Relaxed point defects in Zn4SeS3 (R3m)

Each is one defect in a periodic cell, named by the atoms that it adds and removes. Nearby atoms may have rearranged, and its site needn't be the most stable one. Unless it was free, the lattice is the bulk crystal's, which may come from another functional.

One interstitial Na atom (NaS48Se16Zn64, charge +1), loosely relaxed in r2SCAN:
129
Lattice="-15.4357 0 0 -7.7179 -13.3677 0 -7.7179 4.4559 12.6125" pbc="T T T"
Zn -15.464 -13.353 0.004
Zn -11.549 -13.352 0.004
Zn -17.373 -10.031 0
Zn -13.507 -10.02 0
Zn -9.642 -10.029 0
Zn -19.298 -6.715 0.004
Zn -15.433 -6.687 0
Zn -11.582 -6.685 0
Zn -7.717 -6.715 0.005
Zn -17.341 -3.326 0.003
Zn -13.508 -3.334 0
Zn -9.675 -3.324 0.004
Zn -5.785 -3.338 0.16
S -21.226 -10.029 2.316
S -17.366 -10.028 2.319
S -13.508 -10.026 2.319
S -9.65 -10.027 2.32
S -19.295 -6.689 2.318
S -15.437 -6.686 2.319
S -11.579 -6.686 2.319
S -7.722 -6.688 2.319
S -17.363 -3.344 2.318
S -13.508 -3.345 2.32
S -9.653 -3.344 2.319
S -15.437 -0.001 2.315
S -11.58 -0.001 2.316
S -7.721 0.002 2.318
S -3.859 0.002 2.319
S -5.79 -3.343 2.403
Zn -21.226 -12.254 3.063
Zn -17.372 -12.25 3.068
Zn -13.507 -12.247 3.071
Zn -9.642 -12.25 3.068
Zn -19.295 -8.919 3.067
Zn -15.436 -8.911 3.072
Zn -11.58 -8.911 3.072
Zn -7.72 -8.919 3.068
Zn -17.361 -5.573 3.07
Zn -13.508 -5.571 3.072
Zn -9.654 -5.573 3.071
Zn -5.789 -5.601 3.081
Zn -15.431 -2.225 3.068
Zn -11.585 -2.225 3.068
Zn -7.746 -2.212 3.081
Zn -3.832 -2.212 3.082
S -23.158 -8.916 5.406
S -19.294 -8.917 5.405
S -15.438 -8.914 5.405
S -11.579 -8.913 5.404
S -21.226 -5.563 5.402
S -17.362 -5.575 5.402
S -13.509 -5.572 5.405
S -9.654 -5.573 5.402
S -19.303 -2.232 5.403
S -15.434 -2.231 5.406
S -11.584 -2.23 5.406
S -7.714 -2.233 5.402
S -17.365 1.117 5.406
S -13.509 1.112 5.405
S -9.651 1.116 5.405
S -5.79 1.119 5.402
Zn -23.153 -11.141 6.141
Zn -19.299 -11.142 6.14
Zn -21.225 -7.79 6.104
Zn -19.288 -4.46 6.148
Zn -7.728 -4.46 6.148
Zn -17.372 -1.117 6.106
Zn -13.509 -1.111 6.141
Zn -9.643 -1.117 6.105
Zn -5.79 -1.104 6.148
Zn -15.434 -11.136 6.154
Zn -11.581 -11.135 6.154
Zn -17.361 -7.798 6.154
Zn -13.508 -7.798 6.153
Zn -9.655 -7.797 6.154
Zn -15.435 -4.461 6.154
Zn -11.582 -4.461 6.154
S -21.227 -7.671 8.446
S -17.478 -1.179 8.449
S -9.542 -1.18 8.447
S -25.089 -7.802 8.492
S -17.364 -7.804 8.492
S -13.509 -7.8 8.488
S -23.15 -4.452 8.483
S -19.303 -4.453 8.484
S -15.434 -4.46 8.492
S -11.585 -4.46 8.492
S -21.228 -1.123 8.484
S -13.509 -1.106 8.502
S -19.296 2.232 8.492
S -15.43 2.221 8.501
S -11.59 2.22 8.499
S -7.722 2.231 8.492
Zn -25.099 -10.017 9.249
Zn -17.356 -10.02 9.248
Zn -13.509 -10.018 9.245
Zn -21.229 -9.793 9.164
Zn -15.431 -6.689 9.245
Zn -11.586 -6.689 9.245
Zn -13.509 -3.36 9.249
Zn -15.64 -0.119 9.173
Zn -11.381 -0.118 9.165
Zn -23.197 -6.652 9.255
Zn -19.255 -6.653 9.255
Zn -17.374 -3.392 9.256
Zn -9.644 -3.393 9.256
Zn -21.226 -3.342 9.252
Zn -19.345 0.02 9.256
Zn -7.675 0.02 9.256
Na -13.509 1.116 10.088
Se -27.013 -6.686 11.69
Se -23.154 -6.683 11.695
Se -19.295 -6.682 11.696
Se -15.437 -6.686 11.69
Se -25.083 -3.345 11.696
Se -21.225 -3.343 11.695
Se -17.367 -3.344 11.697
Se -13.507 -3.349 11.691
Se -23.153 -0.003 11.696
Se -19.297 -0.002 11.696
Se -15.447 -0.008 11.7
Se -11.566 -0.01 11.696
Se -21.225 3.34 11.689
Se -17.369 3.343 11.691
Se -9.645 3.342 11.69
Se -13.506 3.356 11.697
Zn -27.023 -8.907 12.606
Zn -15.428 -8.907 12.605
Zn -13.508 -5.581 12.606

One interstitial Mg atom (MgS21Se7Zn28, charge +2), loosely relaxed in r2SCAN:
57
Lattice="-9.6473 3.3419 0 -1.9295 10.0258 0 -1.9295 -1.114 -12.6125" pbc="T T T"
Zn -7.7 2.078 -12.559
Zn -3.849 2.224 -12.59
Zn -11.443 2.302 -12.553
Zn -11.713 8.984 -12.552
Zn -9.747 5.535 -12.549
Zn -5.707 5.518 -12.547
Zn -7.707 9.018 -12.541
S -7.717 2.233 -10.291
S -3.859 2.236 -10.298
S -9.651 5.57 -10.278
S -5.787 5.577 -10.274
S -11.576 8.918 -10.284
S -7.718 8.924 -10.268
S -3.862 8.913 -10.282
Zn -3.853 0.024 -9.538
Zn -9.644 3.338 -9.532
Zn -5.776 3.342 -9.544
Zn -11.581 6.683 -9.542
Zn -7.719 6.689 -9.546
Zn -3.851 6.683 -9.526
Zn -9.649 10.038 -9.525
S -9.637 3.339 -7.213
S -1.927 3.339 -7.223
S -5.785 3.351 -7.222
S -7.721 6.688 -7.217
S -3.854 6.685 -7.2
S -9.643 10.021 -7.208
S -5.787 10.043 -7.205
Zn -5.787 7.807 -6.611
Zn -5.795 1.132 -6.501
Zn -1.906 1.116 -6.497
Zn -3.85 4.443 -6.5
Zn -7.705 4.456 -6.504
Zn -9.652 7.795 -6.495
Zn -11.561 11.143 -6.494
S -1.923 1.139 -4.152
S -7.742 4.442 -4.156
S -3.829 4.434 -4.157
S -9.671 7.785 -4.151
S -7.711 11.175 -4.155
S -5.783 7.799 -4.139
S -11.532 11.119 -4.149
Zn -5.778 5.411 -3.496
Zn -7.846 8.992 -3.5
Zn -3.71 8.98 -3.498
Zn -7.703 2.232 -3.416
Zn -3.847 2.219 -3.411
Zn -9.635 5.571 -3.413
Zn -1.93 5.565 -3.41
Mg -5.794 7.803 -1.782
Se -3.838 2.248 -0.961
Se -1.922 5.547 -0.957
Se -9.673 5.567 -0.961
Se -9.642 12.254 -0.956
Se -5.803 5.517 -0.919
Se -3.807 8.941 -0.92
Se -7.769 8.956 -0.921

One interstitial Mg atom (MgS21Se7Zn28), loosely relaxed in r2SCAN:
57
Lattice="-9.6473 3.3419 0 -1.9295 10.0258 0 -1.9295 -1.114 -12.6125" pbc="T T T"
Zn -3.821 2.242 -12.557
Zn -7.719 2.26 -12.533
Zn -9.786 5.506 -12.524
Zn -5.61 5.515 -12.526
Zn -11.531 8.95 -12.519
Zn -7.679 9.111 -12.512
Zn -13.458 12.234 -12.522
Zn -7.701 6.701 -12.086
S -3.819 2.255 -10.253
S -7.731 2.319 -10.224
S -9.811 5.473 -10.174
S -5.561 5.47 -10.172
S -11.455 8.935 -10.215
S -3.863 8.852 -10.214
S -7.671 9.161 -10.167
Mg -7.681 6.706 -9.585
Zn -5.736 3.297 -9.452
Zn -11.599 6.718 -9.451
Zn -3.768 0.077 -9.439
Zn -9.706 3.305 -9.429
Zn -3.732 6.637 -9.43
Zn -9.604 10.158 -9.436
S -9.621 3.343 -7.109
S -5.763 3.345 -7.124
S -1.911 3.381 -7.13
S -7.686 6.699 -7.148
S -3.815 6.713 -7.11
S -5.739 10.049 -7.116
S -9.623 10.052 -7.113
Zn -5.748 1.121 -6.395
Zn -1.886 1.15 -6.404
Zn -7.686 4.471 -6.405
Zn -3.837 4.482 -6.401
Zn -9.61 7.814 -6.407
Zn -5.759 7.814 -6.401
Zn -11.54 11.155 -6.354
S -1.909 1.144 -4.083
S -7.698 4.451 -4.071
S -3.829 4.482 -4.076
S -9.623 7.798 -4.077
S -5.755 7.826 -4.07
S -7.674 11.161 -4.065
S -11.533 11.147 -4.035
Zn -3.819 2.257 -3.355
Zn -9.616 5.571 -3.356
Zn -5.769 5.582 -3.373
Zn -1.893 5.572 -3.351
Zn -7.7 8.93 -3.364
Zn -3.814 8.947 -3.365
Zn -7.67 2.233 -3.31
Se -3.85 2.329 -0.904
Se -9.678 5.52 -0.906
Se -5.784 5.556 -0.944
Se -1.831 5.564 -0.901
Se -7.723 8.956 -0.929
Se -3.794 8.964 -0.935
Se -9.617 12.265 -0.86

One interstitial Mg atom (MgS21Se7Zn28, charge +1, atomic moments summing to 0.6 μB), loosely relaxed in r2SCAN:
57
Lattice="-9.6473 3.3419 0 -1.9295 10.0258 0 -1.9295 -1.114 -12.6125" pbc="T T T"
Zn -9.853 5.47 -12.559
Zn -5.536 5.467 -12.555
Zn -7.677 9.192 -12.556
Zn -3.818 2.241 -12.532
Zn -7.729 2.259 -12.496
Zn -11.519 8.964 -12.485
Zn -13.444 12.219 -12.491
Zn -7.699 6.703 -12.203
S -3.826 2.246 -10.234
S -7.711 2.285 -10.206
S -9.741 5.511 -10.23
S -5.631 5.514 -10.225
S -11.501 8.928 -10.196
S -3.849 8.886 -10.201
S -7.689 9.077 -10.23
Zn -5.741 3.32 -9.453
Mg -7.683 6.704 -9.502
Zn -3.798 0.049 -9.449
Zn -9.662 3.319 -9.432
Zn -11.583 6.702 -9.446
Zn -3.772 6.672 -9.429
Zn -9.622 10.106 -9.433
S -9.613 3.361 -7.117
S -5.758 3.354 -7.129
S -1.904 3.367 -7.129
S -7.682 6.701 -7.106
S -3.828 6.714 -7.116
S -9.62 10.043 -7.117
S -5.75 10.047 -7.129
Zn -5.753 1.125 -6.399
Zn -1.891 1.136 -6.401
Zn -7.677 4.47 -6.385
Zn -3.83 4.483 -6.405
Zn -9.613 7.812 -6.397
Zn -5.755 7.825 -6.387
Zn -11.543 11.164 -6.381
S -1.912 1.136 -4.072
S -3.829 4.491 -4.072
S -9.616 7.808 -4.064
S -7.685 11.15 -4.061
S -7.683 4.456 -4.047
S -5.75 7.825 -4.049
S -11.542 11.165 -4.046
Zn -3.829 2.257 -3.385
Zn -9.616 5.576 -3.381
Zn -5.758 5.593 -3.365
Zn -1.89 5.591 -3.374
Zn -7.686 8.925 -3.363
Zn -3.822 8.943 -3.359
Zn -7.674 2.231 -3.316
Se -3.859 2.39 -0.926
Se -9.722 5.479 -0.924
Se -1.767 5.545 -0.919
Se -5.776 5.594 -0.884
Se -7.693 8.939 -0.881
Se -3.822 8.938 -0.879
Se -9.611 12.263 -0.855

One interstitial N atom (NS21Se7Zn28, charge -3), relaxed in r2SCAN:
57
Lattice="-9.6473 3.3419 0 -1.9295 10.0258 0 -1.9295 -1.114 -12.6125" pbc="T T T"
Zn -7.698 2.209 -12.578
Zn -3.927 8.874 -12.569
S -7.688 2.211 -10.29
S -3.855 2.282 -10.335
S -9.62 5.616 -10.333
S -5.824 5.572 -10.345
S -11.565 8.883 -10.334
S -7.763 8.917 -10.347
S -3.872 8.916 -10.241
Zn -3.931 0.048 -9.568
Zn -3.859 6.618 -9.55
Zn -9.599 3.387 -9.55
Zn -5.778 3.365 -9.504
Zn -11.559 6.672 -9.491
Zn -7.694 6.72 -9.489
Zn -9.674 10.019 -9.486
S -6.104 10.258 -7.356
S -9.321 3.516 -7.335
S -3.886 6.29 -7.342
S -1.83 3.135 -7.191
S -5.81 3.359 -7.19
S -7.59 6.897 -7.185
S -9.888 10.03 -7.185
Zn -3.753 4.206 -6.507
Zn -7.588 4.686 -6.492
Zn -9.658 7.791 -6.486
Zn -7.983 11.17 -6.519
Zn -1.874 0.74 -6.436
Zn -5.519 8.021 -6.436
Zn -11.939 11.255 -6.43
N -3.875 8.9 -5.965
S -7.725 4.421 -4.119
S -3.88 4.464 -4.137
S -9.651 7.784 -4.125
S -7.704 11.15 -4.136
S -1.911 1.281 -3.992
S -5.939 7.712 -3.969
Zn -3.859 8.901 -4.023
S -11.439 11.028 -3.996
Zn -3.854 2.266 -3.379
Zn -5.825 5.535 -3.362
Zn -1.925 5.513 -3.365
Zn -7.757 8.926 -3.392
Zn -7.692 2.191 -3.347
Zn -9.61 5.583 -3.338
Se -3.849 8.922 -1.03
Se -3.867 2.22 -0.91
Se -5.785 5.538 -0.899
Se -9.619 5.564 -0.868
Se -1.947 5.566 -0.907
Se -7.736 8.938 -0.937
Se -9.649 12.277 -0.868
Zn -5.74 9.983 -0.05
Zn -1.92 3.347 -0.025
Zn -7.687 6.718 -0.025
Zn -3.875 6.757 -0.047
Zn -9.649 10.026 -0.022

One interstitial N atom (NS21Se7Zn28, charge -1), loosely relaxed in r2SCAN:
57
Lattice="-9.6473 3.3419 0 -1.9295 10.0258 0 -1.9295 -1.114 -12.6125" pbc="T T T"
Zn -7.698 8.927 -12.599
Zn -1.94 -0.95 -12.354
N -1.94 -0.45 -10.482
S -11.477 8.782 -10.363
S -7.849 2.2 -10.316
S -3.914 2.359 -10.326
S -5.875 5.435 -10.333
S -9.559 5.677 -10.335
S -7.634 8.99 -10.289
Zn -3.695 0.128 -9.69
Zn -9.814 3.441 -9.707
Zn -11.54 6.609 -9.56
Zn -7.634 6.778 -9.551
Zn -9.644 10.017 -9.561
Zn -5.924 3.254 -9.548
Zn -3.845 6.141 -9.525
S -3.875 8.303 -9.233
S -9.616 3.377 -7.261
S -5.834 3.299 -7.209
S -1.915 3.284 -7.215
S -7.684 6.718 -7.22
S -9.667 10.016 -7.23
S -5.808 10.08 -7.238
S -3.853 6.457 -7.065
Zn -5.699 7.819 -6.554
Zn -11.631 11.141 -6.571
Zn -1.908 1.052 -6.46
Zn -7.734 4.48 -6.472
Zn -9.646 7.791 -6.494
Zn -7.728 11.11 -6.453
Zn -3.867 4.276 -6.387
S -9.641 7.802 -4.154
S -5.758 7.823 -4.15
S -11.577 11.161 -4.171
S -1.933 1.102 -4.107
S -3.854 4.418 -4.07
S -7.716 4.467 -4.126
S -7.741 11.153 -4.104
Zn -9.645 5.577 -3.383
Zn -5.779 5.592 -3.406
Zn -1.916 5.594 -3.426
Zn -7.696 8.914 -3.413
Zn -7.748 2.243 -3.335
Zn -3.86 2.2 -3.34
Zn -3.83 8.904 -3.316
Se -5.805 5.593 -0.955
Se -1.932 5.618 -0.976
Se -7.692 8.96 -0.968
Se -3.866 2.248 -0.902
Se -9.657 5.636 -0.945
Se -9.732 12.326 -0.87
Se -3.805 8.962 -0.846
Zn -9.629 10.059 -0.065
Zn -5.816 3.355 -0.023
Zn -1.93 3.407 -0.029
Zn -7.72 6.747 -0.033
Zn -3.868 6.695 -0.035

One interstitial N atom (NS21Se7Zn28, charge +1, atomic moments summing to 1.4 μB), loosely relaxed in r2SCAN:
57
Lattice="-9.6473 3.3419 0 -1.9295 10.0258 0 -1.9295 -1.114 -12.6125" pbc="T T T"
N -3.866 8.19 -10.784
S -7.72 2.213 -10.298
S -3.886 2.34 -10.292
S -5.858 5.557 -10.323
S -9.601 5.667 -10.291
S -11.527 8.872 -10.324
S -7.724 8.957 -10.303
S -1.926 -0.49 -9.96
Zn -3.862 6.49 -9.648
Zn -5.824 3.379 -9.514
Zn -11.554 6.694 -9.495
Zn -7.683 6.763 -9.503
Zn -9.673 10.02 -9.497
Zn -4.202 0.271 -9.369
Zn -9.292 3.587 -9.374
S -3.859 6.733 -7.312
S -5.793 3.364 -7.19
S -1.93 3.375 -7.186
S -7.712 6.715 -7.191
S -9.648 10.026 -7.182
S -9.62 3.383 -7.121
S -5.81 10.083 -7.121
Zn -3.86 4.513 -6.474
Zn -5.773 7.81 -6.473
Zn -11.583 11.134 -6.467
Zn -5.83 1.155 -6.392
Zn -1.918 1.173 -6.404
Zn -7.675 4.506 -6.395
Zn -9.638 7.8 -6.407
S -5.788 7.785 -4.152
S -1.925 1.119 -4.085
S -7.721 4.46 -4.084
S -3.862 4.472 -4.144
S -9.646 7.778 -4.08
S -11.59 11.131 -4.136
S -7.719 11.136 -4.086
Zn -7.729 2.221 -3.409
Zn -3.854 2.246 -3.387
Zn -5.78 5.569 -3.383
Zn -1.929 5.565 -3.378
Zn -7.705 8.895 -3.382
Zn -3.874 8.9 -3.417
Zn -9.641 5.557 -3.303
Se -3.934 8.842 -0.968
Se -9.594 12.162 -0.961
Se -3.857 2.215 -0.93
Se -5.805 5.528 -0.937
Se -1.936 5.534 -0.93
Se -7.709 8.85 -0.933
Se -9.648 5.457 -0.832
Zn -1.934 9.802 -0.162
Zn -5.787 3.32 -0.027
Zn -1.922 3.305 -0.019
Zn -7.711 6.633 -0.012
Zn -3.876 6.626 -0.035
Zn -9.629 9.945 -0.037
Zn -5.807 10.022 -0.032

One interstitial N atom (NS21Se7Zn28, charge -2, atomic moments summing to 0.7 μB), loosely relaxed in r2SCAN:
57
Lattice="-9.6473 3.3419 0 -1.9295 10.0258 0 -1.9295 -1.114 -12.6125" pbc="T T T"
Zn -7.715 2.241 -12.575
Zn -3.915 8.877 -12.603
S -5.843 5.566 -10.377
S -7.78 8.89 -10.359
S -7.737 2.212 -10.278
S -3.878 2.258 -10.32
S -9.647 5.585 -10.317
S -11.57 8.87 -10.338
S -3.9 8.894 -10.273
Zn -3.949 0.016 -9.601
Zn -3.877 6.603 -9.612
Zn -9.668 3.355 -9.544
Zn -5.811 3.361 -9.544
Zn -11.58 6.661 -9.497
Zn -7.719 6.69 -9.497
Zn -9.681 10.007 -9.496
S -3.904 6.368 -7.364
S -6.07 10.172 -7.352
S -9.513 3.421 -7.275
S -1.887 3.172 -7.188
S -5.85 3.346 -7.219
S -7.642 6.807 -7.193
S -9.857 10.022 -7.185
Zn -3.811 4.259 -6.509
Zn -7.695 4.594 -6.48
Zn -9.663 7.781 -6.492
Zn -5.478 8 -6.485
Zn -7.945 11.153 -6.512
Zn -11.895 11.181 -6.351
Zn -1.996 0.833 -6.347
N -3.812 8.937 -5.835
S -7.696 4.442 -4.116
S -3.855 4.493 -4.148
S -9.597 7.803 -4.134
S -5.817 7.783 -4.098
S -7.663 11.165 -4.144
S -1.895 1.342 -3.971
S -11.376 11.029 -3.98
Zn -3.729 8.982 -3.832
Zn -1.881 5.503 -3.353
Zn -5.783 5.588 -3.407
Zn -7.686 8.941 -3.422
Zn -7.63 2.214 -3.329
Zn -3.851 2.308 -3.343
Zn -9.565 5.62 -3.325
Se -3.85 8.93 -1.058
Se -7.719 8.918 -0.962
Se -3.881 2.239 -0.891
Se -9.62 5.567 -0.87
Se -5.79 5.558 -0.941
Se -1.939 5.554 -0.909
Se -9.639 12.267 -0.866
Zn -3.873 6.75 -0.086
Zn -5.749 9.994 -0.068
Zn -1.922 3.339 -0.015
Zn -7.688 6.707 -0.015
Zn -9.634 10.009 -0.033

One interstitial N atom (NS21Se7Zn28, atomic moments summing to 0.7 μB), relaxed in r2SCAN:
57
Lattice="-9.6473 3.3419 0 -1.9295 10.0258 0 -1.9295 -1.114 -12.6125" pbc="T T T"
Zn -7.773 2.197 -12.605
Zn -9.668 5.488 -12.576
N -3.865 8.159 -10.82
S -7.746 2.224 -10.269
S -3.916 2.4 -10.293
S -9.566 5.638 -10.255
S -5.825 5.58 -10.317
S -11.469 8.831 -10.323
S -7.684 8.981 -10.315
S -1.907 -0.45 -9.991
Zn -3.771 6.559 -9.702
Zn -4.058 0.266 -9.466
Zn -5.857 3.405 -9.514
Zn -11.533 6.661 -9.515
Zn -7.663 6.776 -9.53
Zn -9.639 10.025 -9.52
Zn -9.424 3.499 -9.327
S -3.834 6.742 -7.33
S -5.794 3.38 -7.177
S -1.925 3.377 -7.192
S -7.709 6.719 -7.203
S -9.64 10.029 -7.192
S -5.809 10.101 -7.153
S -9.585 3.401 -7.046
Zn -3.851 4.532 -6.488
Zn -5.762 7.828 -6.528
Zn -11.574 11.145 -6.466
Zn -5.811 1.152 -6.405
Zn -1.919 1.167 -6.418
Zn -7.663 4.527 -6.356
Zn -9.635 7.802 -6.416
S -5.795 7.781 -4.195
S -1.94 1.128 -4.089
S -3.861 4.472 -4.144
S -9.65 7.769 -4.082
S -11.586 11.126 -4.132
S -7.712 11.126 -4.087
S -7.708 4.469 -4.042
Zn -3.886 8.898 -3.453
Zn -7.717 2.214 -3.393
Zn -3.864 2.248 -3.361
Zn -5.767 5.582 -3.361
Zn -1.928 5.565 -3.368
Zn -7.701 8.882 -3.382
Zn -9.651 5.549 -3.268
Se -3.985 8.818 -1.032
Se -9.636 12.166 -0.962
Se -3.894 2.221 -0.905
Se -5.82 5.518 -0.918
Se -1.943 5.544 -0.928
Se -7.728 8.82 -0.934
Se -9.677 5.432 -0.814
Zn -2.026 9.746 -0.101
Zn -1.932 3.312 -0.007
Zn -3.891 6.633 -0.022
Zn -9.626 9.954 -0.032
Zn -5.823 10.01 -0.037

One interstitial Ni atom (NiS21Se7Zn28, charge +2, atomic moments summing to 1.8 μB), loosely relaxed in r2SCAN:
57
Lattice="-9.6473 3.3419 0 -1.9295 10.0258 0 -1.9295 -1.114 -12.6125" pbc="T T T"
Zn -11.463 2.205 -12.588
Zn -7.704 2.197 -12.592
Zn -3.835 2.254 -12.605
Zn -5.759 5.657 -12.604
Zn -11.629 8.877 -12.578
Zn -7.672 8.932 -12.601
Zn -9.604 5.588 -12.332
S -7.707 2.247 -10.296
S -3.829 2.229 -10.3
S -5.783 5.583 -10.301
S -11.564 8.918 -10.286
S -7.719 8.927 -10.297
S -3.828 8.936 -10.291
S -9.627 5.59 -10.127
Zn -3.841 0 -9.552
Zn -5.762 3.348 -9.56
Zn -9.62 3.313 -9.482
Zn -11.602 6.717 -9.491
Zn -7.654 6.733 -9.491
Zn -3.851 6.702 -9.548
Zn -9.64 10.041 -9.536
S -9.627 3.337 -7.163
S -1.915 3.344 -7.173
S -5.771 3.366 -7.223
S -7.698 6.699 -7.168
S -3.863 6.705 -7.208
S -9.644 10.028 -7.202
S -5.792 10.029 -7.212
Zn -5.785 1.138 -6.514
Zn -1.924 1.099 -6.497
Zn -7.692 4.463 -6.49
Zn -3.837 4.474 -6.502
Zn -9.629 7.808 -6.481
Zn -5.779 7.814 -6.465
Zn -11.572 11.134 -6.463
S -3.764 4.432 -4.155
S -7.726 11.243 -4.162
S -1.982 1.055 -4.148
S -7.706 4.501 -4.095
S -9.607 7.787 -4.093
S -5.824 7.783 -4.055
S -11.567 11.145 -4.123
Zn -9.753 5.501 -3.494
Zn -5.647 5.481 -3.495
Zn -7.73 9.083 -3.496
Zn -7.742 2.247 -3.36
Zn -3.84 2.227 -3.366
Zn -1.89 5.601 -3.364
Zn -3.83 8.881 -3.338
Ni -7.658 6.714 -2.256
Se -9.559 5.602 -0.965
Se -5.803 5.608 -0.954
Se -7.705 8.879 -0.957
Se -3.832 2.244 -0.924
Se -1.957 5.573 -0.929
Se -3.804 8.983 -0.908
Se -9.589 12.205 -0.925

One interstitial Ni atom (NiS21Se7Zn28, charge +4, atomic moments summing to 1.7 μB), relaxed in r2SCAN:
57
Lattice="-9.6473 3.3419 0 -1.9295 10.0258 0 -1.9295 -1.114 -12.6125" pbc="T T T"
Zn -3.882 2.19 -12.564
Zn -7.742 2.023 -12.498
Zn -11.474 2.274 -12.493
Zn -9.766 5.491 -12.509
Zn -5.706 5.47 -12.491
Zn -11.756 8.986 -12.499
Zn -7.747 8.997 -12.489
S -7.735 2.218 -10.264
S -3.878 2.197 -10.29
S -9.669 5.531 -10.257
S -11.579 8.88 -10.261
S -3.896 8.87 -10.253
S -5.796 5.549 -10.243
S -7.741 8.886 -10.24
Zn -9.675 3.297 -9.494
Zn -5.792 3.307 -9.506
Zn -11.612 6.64 -9.507
Zn -7.746 6.644 -9.508
Zn -3.858 6.639 -9.484
Zn -9.672 10.011 -9.49
Zn -5.82 10.016 -9.498
S -9.671 3.314 -7.193
S -5.809 3.321 -7.198
S -1.94 3.319 -7.203
S -3.866 6.649 -7.167
S -7.742 6.658 -7.181
S -9.666 10.001 -7.191
S -5.805 10.017 -7.17
Zn -5.799 7.777 -6.684
Zn -5.824 1.1 -6.488
Zn -1.926 1.101 -6.483
Zn -7.738 4.413 -6.492
Zn -3.869 4.401 -6.487
Zn -9.675 7.779 -6.482
Zn -11.578 11.12 -6.484
S -1.945 1.113 -4.133
S -7.761 4.42 -4.139
S -3.848 4.421 -4.141
S -9.689 7.768 -4.134
S -11.564 11.105 -4.138
S -7.724 11.144 -4.136
S -5.805 7.776 -3.992
Zn -7.722 2.203 -3.457
Zn -5.798 5.413 -3.536
Zn -3.757 8.945 -3.512
Zn -7.841 8.952 -3.528
Zn -3.866 2.204 -3.434
Zn -9.657 5.554 -3.44
Zn -1.946 5.554 -3.439
Ni -5.84 7.761 -1.723
Se -3.868 2.228 -0.956
Se -9.685 5.524 -0.962
Se -1.906 5.519 -0.961
Se -9.671 12.241 -0.967
Se -5.777 5.541 -0.946
Se -7.739 8.904 -0.933
Se -3.893 8.864 -0.949

One interstitial Ni atom (NiS21Se7Zn28, charge +1, atomic moments summing to 0.9 μB), loosely relaxed in r2SCAN:
57
Lattice="-9.6473 3.3419 0 -1.9295 10.0258 0 -1.9295 -1.114 -12.6125" pbc="T T T"
Zn -7.718 2.161 -12.568
Zn -3.85 2.22 -12.587
Zn -11.507 2.26 -12.564
Zn -9.69 5.534 -12.557
Zn -5.746 5.555 -12.559
Zn -11.664 8.962 -12.561
Zn -7.72 8.982 -12.555
S -7.723 2.233 -10.269
S -3.85 2.24 -10.282
S -9.653 5.563 -10.268
S -5.79 5.572 -10.262
S -11.565 8.904 -10.274
S -7.72 8.921 -10.261
S -3.859 8.912 -10.266
Zn -3.855 0.022 -9.543
Zn -9.643 3.339 -9.509
Zn -5.778 3.338 -9.536
Zn -11.571 6.675 -9.508
Zn -7.722 6.686 -9.544
Zn -3.851 6.676 -9.537
Zn -9.645 10.033 -9.513
S -9.642 3.333 -7.185
S -5.791 3.344 -7.205
S -1.937 3.343 -7.183
S -7.732 6.683 -7.214
S -3.847 6.675 -7.21
S -9.651 10.029 -7.188
S -5.787 10.046 -7.213
Zn -5.785 7.803 -6.62
Zn -5.79 1.121 -6.464
Zn -1.914 1.11 -6.458
Zn -7.709 4.456 -6.464
Zn -9.65 7.801 -6.457
Zn -3.865 4.448 -6.448
Zn -11.577 11.139 -6.444
S -5.773 7.784 -4.225
S -1.927 1.138 -4.12
S -7.734 4.441 -4.12
S -3.857 4.456 -4.108
S -9.654 7.791 -4.115
S -11.58 11.137 -4.104
S -7.711 11.147 -4.12
Zn -7.714 2.217 -3.385
Zn -3.852 2.227 -3.373
Zn -5.804 5.513 -3.411
Zn -9.636 5.569 -3.367
Zn -1.928 5.568 -3.371
Zn -7.764 8.94 -3.416
Zn -3.818 8.964 -3.404
Ni -5.822 7.852 -2.027
Se -3.856 2.247 -0.921
Se -9.658 5.562 -0.915
Se -5.786 5.561 -0.893
Se -1.924 5.556 -0.918
Se -7.722 8.914 -0.886
Se -3.846 8.928 -0.879
Se -9.647 12.255 -0.929

One interstitial Ni atom (NiS21Se7Zn28, charge +3, atomic moments summing to 1 μB), loosely relaxed in r2SCAN:
57
Lattice="-9.6473 3.3419 0 -1.9295 10.0258 0 -1.9295 -1.114 -12.6125" pbc="T T T"
Zn -3.896 2.207 -12.564
Zn -5.771 5.525 -12.554
Zn -7.761 2.043 -12.531
Zn -11.492 2.287 -12.518
Zn -9.786 5.537 -12.502
Zn -11.758 8.979 -12.499
Zn -7.785 8.979 -12.535
S -7.739 2.231 -10.281
S -3.868 2.215 -10.285
S -9.662 5.552 -10.252
S -5.804 5.568 -10.284
S -11.585 8.897 -10.254
S -7.742 8.9 -10.271
S -3.886 8.897 -10.264
Zn -9.669 3.316 -9.499
Zn -5.791 3.33 -9.541
Zn -11.598 6.659 -9.501
Zn -7.73 6.67 -9.517
Zn -3.876 6.67 -9.508
Zn -9.662 10.03 -9.512
Zn -5.817 10.025 -9.524
S -9.656 3.329 -7.192
S -5.804 3.347 -7.223
S -1.945 3.336 -7.195
S -7.733 6.681 -7.189
S -3.873 6.677 -7.185
S -9.653 10.019 -7.205
S -5.803 10.044 -7.193
Zn -5.799 7.812 -6.66
Zn -5.812 1.132 -6.492
Zn -1.919 1.112 -6.488
Zn -7.723 4.441 -6.49
Zn -3.873 4.435 -6.488
Zn -9.668 7.796 -6.487
Zn -11.574 11.13 -6.495
S -1.934 1.137 -4.142
S -7.747 4.435 -4.138
S -3.853 4.437 -4.14
S -9.683 7.775 -4.141
S -11.563 11.114 -4.148
S -7.72 11.15 -4.141
S -5.793 7.801 -4.026
Zn -7.72 2.213 -3.454
Zn -5.795 5.46 -3.51
Zn -7.821 8.948 -3.511
Zn -3.762 8.964 -3.532
Zn -3.862 2.213 -3.43
Zn -9.644 5.562 -3.424
Zn -1.939 5.559 -3.425
Ni -5.784 7.763 -1.709
Se -3.871 2.23 -0.958
Se -3.845 8.941 -0.955
Se -9.686 12.229 -0.968
Se -5.837 5.502 -0.924
Se -1.939 5.54 -0.948
Se -9.69 5.555 -0.95
Se -7.756 8.902 -0.947
